Relaxed structures: Im-3m Ta(111) on R-3m BaNiF6(11-20)

3 cells of Ta(111) on 2 of BaNiF6(11-20), with [10-1] along [1-10-1]; the film is strained by +3.7% and −1.1% in the plane and −1.1% along its normal. The learned potential PET-MAD placed the film on the substrate, for up to three pairs of terminations. DFT then relaxed up to 6 Å on each side of the interface, with the rest of the substrate held and the rest of the film rigid, and the same atoms of each slab alone.

The strained slab of Im-3m Ta(111) alone (Ta39), relaxed in r2SCAN+rVV10:
39
Lattice="4.777 0 0 1.8925 12.111 0 0 0 24" pbc="T T F"
Ta 2.36 0.255 6.72
Ta 4.583 4.292 6.72
Ta 2.029 8.329 6.72
Ta 4.723 1.585 7.433
Ta 2.17 5.622 7.433
Ta 4.393 9.659 7.433
Ta 2.296 2.925 8.172
Ta 4.52 6.962 8.172
Ta 1.966 10.999 8.172
Ta 2.408 0.228 9.267
Ta 4.631 4.265 9.267
Ta 2.077 8.302 9.267
Ta 4.759 1.567 10.173
Ta 2.205 5.604 10.173
Ta 4.428 9.641 10.173
Ta 2.308 2.917 11.074
Ta 4.531 6.954 11.074
Ta 1.978 10.992 11.074
Ta 2.405 0.235 11.994
Ta 4.629 4.272 11.994
Ta 2.075 8.309 11.994
Ta 4.748 1.574 12.946
Ta 2.194 5.611 12.946
Ta 4.417 9.648 12.946
Ta 2.309 2.916 13.889
Ta 4.532 6.953 13.889
Ta 1.978 10.99 13.889
Ta 2.431 0.219 14.778
Ta 4.654 4.256 14.778
Ta 2.1 8.293 14.778
Ta 4.768 1.56 15.888
Ta 2.214 5.597 15.888
Ta 4.437 9.634 15.888
Ta 2.336 2.896 16.612
Ta 4.559 6.933 16.612
Ta 2.005 10.97 16.612
Ta 2.466 0.196 17.343
Ta 4.689 4.233 17.343
Ta 2.136 8.27 17.343
